Relaxed structures: P42/mnm Bi2MgO6(110) on F-43m GaP(110)

1 cell of Bi2MgO6(110) on 3 of GaP(110), with [1-10] along [1-1-2]; the film is strained by −2.5% and −3.6% in the plane and +1.5% along its normal. The learned potential PET-MAD placed the film on the substrate, for up to three pairs of terminations. DFT then relaxed up to 6 Å on each side of the interface, with the rest of the substrate held and the rest of the film rigid, and the same atoms of each slab alone.

The interface (28 Bi, 30 Ga, 14 Mg, 84 O and 30 P atoms), relaxed in r2SCAN+rVV10:
186
Lattice="3.8427 5.4344 0 -7.6854 5.4344 0 0 0 56" pbc="T T F"
P -0.006 1.202 6.702
P -3.849 6.637 6.702
P -0.006 6.637 6.702
Ga -1.927 2.338 7.302
Ga -5.77 7.773 7.302
Ga -1.927 7.773 7.302
Ga 0 0.001 8.752
P -5.766 4.078 8.838
P -1.923 4.078 8.838
P 1.919 4.078 8.838
Ga -3.843 5.435 8.752
Ga -0.001 5.435 8.752
P -0.001 1.336 10.729
P -3.843 6.77 10.729
P -0.001 6.77 10.729
Ga -1.92 2.704 10.766
Ga -5.763 8.138 10.766
Ga -1.92 8.138 10.766
Ga 0 0 12.665
P -5.764 4.076 12.665
P -1.921 4.076 12.665
P 1.921 4.076 12.665
Ga -3.843 5.434 12.665
Ga 0 5.434 12.665
P 0 1.359 14.586
Ga -1.921 2.717 14.586
Ga 1.921 2.717 14.586
P -3.843 6.793 14.586
P 0 6.793 14.586
Ga -1.921 8.152 14.586
Ga 0 0 16.508
P -5.764 4.076 16.508
P -1.921 4.076 16.508
P 1.921 4.076 16.508
Ga -3.843 5.434 16.508
Ga 0 5.434 16.508
P 0 1.359 18.429
Ga -1.921 2.717 18.429
Ga 1.921 2.717 18.429
P -3.843 6.793 18.429
P 0 6.793 18.429
Ga -1.921 8.152 18.429
P -1.907 4.069 20.338
Ga -3.829 5.421 20.342
Ga 0.016 5.414 20.324
P 1.932 4.04 20.364
P -1.916 9.498 20.371
Ga -3.842 10.837 20.352
P 0.04 6.768 22.205
Ga -1.886 8.066 22.25
P -0.033 1.344 22.274
Ga -1.926 2.747 22.283
P -3.84 6.751 22.322
Ga -5.785 8.115 22.297
Ga -3.63 5.028 23.9
Ga -0.154 5.474 24.156
P -1.87 9.468 24.17
P -1.79 3.85 24.325
P 1.548 3.816 24.324
Ga -7.331 5.675 24.278
O 2.912 4.426 24.898
O -0.059 6.913 25.317
O -2.257 8.807 25.573
O -7.036 6.113 26.066
O -3.56 3.797 26.834
O -2.406 6.115 26.826
Bi 0.919 2.707 26.913
O 0.22 4.62 26.865
Bi 1.818 6.181 26.898
O -4.715 7.958 26.906
Bi -1.016 7.643 27.043
Mg -3.593 9.553 27.045
Mg -1.694 4.276 27.251
Bi -4.481 5.75 27.261
O -1.002 2.479 27.544
O 0.361 6.86 28.342
O -2.152 8.914 28.301
O 2.941 5.059 28.373
O 1.166 2.512 29.085
O -1.518 4.391 29.198
O -4.073 6.097 29.249
Bi -0.207 3.327 30.446
O -3.931 3.486 30.438
O -6.511 5.386 30.44
O -1.591 6.867 30.432
Mg 0.398 6.978 30.445
O -1.454 1.706 30.465
Bi 2.939 5.155 30.468
Mg -5.348 7.01 30.524
O -4.168 8.6 30.54
Bi -2.125 8.829 30.505
O 0.899 5.052 30.558
Bi -2.784 5.197 30.588
O 1.078 2.458 31.85
O -1.51 4.266 31.874
O -4.098 6.074 31.852
O 2.999 5.176 32.613
O 0.408 6.98 32.59
O -2.181 8.787 32.614
O -1 2.335 33.962
Bi 1.042 2.458 33.963
O -3.497 4.106 33.964
Mg -1.511 4.265 33.963
O 0.475 4.42 33.964
O -6.131 5.887 33.96
Bi -4.064 6.068 33.965
Bi 1.697 6.068 33.963
O -2.023 6.192 33.969
Bi -0.88 7.894 33.965
O -4.577 8.072 33.964
Mg -3.434 9.699 33.965
O 3 5.175 35.313
O 0.412 6.983 35.338
O -2.177 8.791 35.315
O 1.078 2.458 36.076
O -1.514 4.263 36.053
O -4.102 6.07 36.078
O -1.447 1.703 37.427
Bi -0.224 3.35 37.426
O -3.945 3.475 37.432
O 0.921 5.052 37.425
Bi -2.801 5.177 37.428
Bi 2.963 5.175 37.426
O -6.499 5.355 37.427
O -1.576 6.823 37.427
Mg -5.355 6.982 37.428
Mg 0.41 6.982 37.426
O -4.21 8.605 37.423
Bi -2.143 8.785 37.428
O 1.078 2.458 38.776
O -1.51 4.266 38.801
O -4.098 6.074 38.779
O 2.999 5.176 39.539
O 0.408 6.98 39.517
O -2.181 8.787 39.541
O -1 2.335 40.888
Bi 1.042 2.458 40.89
O -3.497 4.106 40.89
Mg -1.511 4.265 40.889
O 0.475 4.42 40.89
O -6.131 5.887 40.887
Bi -4.064 6.068 40.891
Bi 1.697 6.068 40.89
O -2.023 6.192 40.896
Bi -0.88 7.894 40.891
O -4.577 8.072 40.89
Mg -3.434 9.699 40.891
O 3 5.175 42.24
O -2.177 8.791 42.242
O 0.412 6.983 42.264
O 1.078 2.458 43.003
O -1.514 4.263 42.98
O -4.102 6.07 43.004
Bi -0.22 3.364 44.304
O 0.907 5.065 44.299
Bi -2.79 5.182 44.304
O -1.564 6.811 44.299
Mg -5.351 6.988 44.289
O -4.204 8.602 44.27
Bi 2.957 5.168 44.382
O -6.498 5.367 44.424
Mg 0.412 6.984 44.432
Bi -2.146 8.781 44.385
O -1.436 1.728 44.46
O -3.925 3.487 44.467
O 1.146 2.503 45.666
O -1.461 4.337 45.692
O -4.059 6.178 45.666
O 2.891 5.051 46.482
O -2.237 8.676 46.484
O 0.311 6.843 46.581
Bi 1.009 2.444 47.688
Mg -1.51 4.266 47.665
Bi -4.058 6.045 47.688
O -1.02 2.35 47.75
O -3.481 4.097 47.773
Mg -3.462 9.662 47.927
O -6.123 5.882 47.985
Bi 1.687 6.03 47.99
Bi -0.911 7.873 47.992
O 0.423 4.331 48.2
O -2.084 6.11 48.193
O -4.634 8.008 48.202
O 3.05 5.243 49.176
O -2.128 8.87 49.179
O 0.448 7.035 49.295

The strained slab of P42/mnm Bi2MgO6(110) alone (28 Bi, 14 Mg and 84 O atoms), relaxed in r2SCAN+rVV10:
126
Lattice="3.8427 5.4344 0 -7.6854 5.4344 0 0 0 38.4" pbc="T T F"
O 0.49 6.927 7.309
O 3.134 5.161 7.467
O -2.062 8.827 7.466
O 0.458 4.191 8.399
O -2.078 5.985 8.4
O -4.615 7.863 8.453
Bi 1.72 5.9 8.609
Bi -0.888 7.747 8.609
Mg -3.441 9.52 8.726
O -6.108 5.745 8.767
Bi 1.023 2.307 8.939
Bi -4.041 5.894 8.941
O -1.006 2.221 8.964
O -3.449 3.951 8.961
Mg -1.474 4.15 8.956
O 0.308 6.671 10.022
O 2.886 4.89 10.159
O -2.231 8.506 10.159
O -1.431 4.211 10.938
O 1.168 2.376 10.965
O -4.027 6.049 10.966
O -1.419 1.585 12.183
O -3.911 3.345 12.183
Bi 2.97 5.02 12.236
O -6.482 5.221 12.212
Mg 0.426 6.837 12.152
Bi -2.135 8.63 12.236
Bi -0.201 3.222 12.317
Bi -2.774 5.04 12.319
Mg -5.333 6.843 12.336
O 0.922 4.925 12.357
O -1.545 6.666 12.356
O -4.19 8.459 12.38
O 1.092 2.311 13.623
O -1.496 4.119 13.648
O -4.084 5.926 13.625
O 3.013 5.028 14.386
O 0.421 6.833 14.363
O -2.167 8.64 14.388
O -0.986 2.187 15.735
Bi 1.056 2.311 15.736
O -3.483 3.959 15.737
Mg -1.497 4.118 15.736
O 0.488 4.273 15.737
O -6.117 5.74 15.733
Bi -4.05 5.92 15.738
Bi 1.711 5.92 15.736
O -2.009 6.045 15.742
Bi -0.866 7.747 15.738
O -4.564 7.924 15.737
Mg -3.42 9.552 15.738
O 3.014 5.028 17.087
O 0.425 6.836 17.111
O -2.163 8.643 17.088
O 1.091 2.311 17.849
O -1.5 4.116 17.827
O -4.088 5.923 17.851
O -1.433 1.556 19.2
Bi -0.21 3.203 19.2
O -3.931 3.328 19.206
O 0.935 4.905 19.198
Bi -2.788 5.03 19.201
Bi 2.977 5.028 19.2
O -6.485 5.207 19.2
O -1.562 6.676 19.2
Mg -5.342 6.835 19.201
Mg 0.424 6.835 19.2
O -4.196 8.457 19.197
Bi -2.129 8.638 19.201
O 1.092 2.311 20.55
O -1.496 4.119 20.574
O -4.084 5.926 20.552
O 3.013 5.028 21.313
O 0.421 6.833 21.29
O -2.167 8.64 21.314
O -0.986 2.187 22.661
Bi 1.056 2.311 22.663
O -3.483 3.959 22.663
Mg -1.497 4.118 22.663
O 0.488 4.273 22.663
O -6.117 5.74 22.66
Bi -4.05 5.92 22.665
Bi 1.711 5.92 22.663
O -2.009 6.045 22.669
Bi -0.866 7.747 22.664
O -4.564 7.924 22.663
Mg -3.42 9.552 22.664
O 3.014 5.028 24.013
O 0.425 6.836 24.037
O -2.163 8.643 24.015
O 1.091 2.311 24.776
O -1.5 4.116 24.753
O -4.088 5.923 24.777
O -4.191 8.455 26.044
Bi -0.206 3.217 26.077
O 0.92 4.918 26.073
Bi -2.777 5.035 26.077
O -1.55 6.664 26.072
Mg -5.337 6.84 26.062
O -1.423 1.58 26.233
O -3.912 3.34 26.241
Bi 2.971 5.021 26.155
O -6.484 5.219 26.197
Mg 0.425 6.837 26.205
Bi -2.132 8.634 26.158
O 1.159 2.355 27.44
O -4.045 6.031 27.439
O -1.447 4.189 27.465
O 2.905 4.903 28.255
O -2.223 8.529 28.258
O 0.325 6.696 28.354
Mg -1.496 4.119 29.438
O -1.006 2.203 29.524
Bi 1.023 2.296 29.461
O -3.467 3.95 29.547
Bi -4.044 5.898 29.461
Mg -3.448 9.514 29.7
O -6.109 5.735 29.758
Bi 1.701 5.882 29.763
Bi -0.897 7.725 29.765
O 0.437 4.183 29.973
O -2.071 5.962 29.966
O -4.62 7.86 29.976
O 3.064 5.096 30.949
O -2.115 8.723 30.952
O 0.462 6.888 31.069
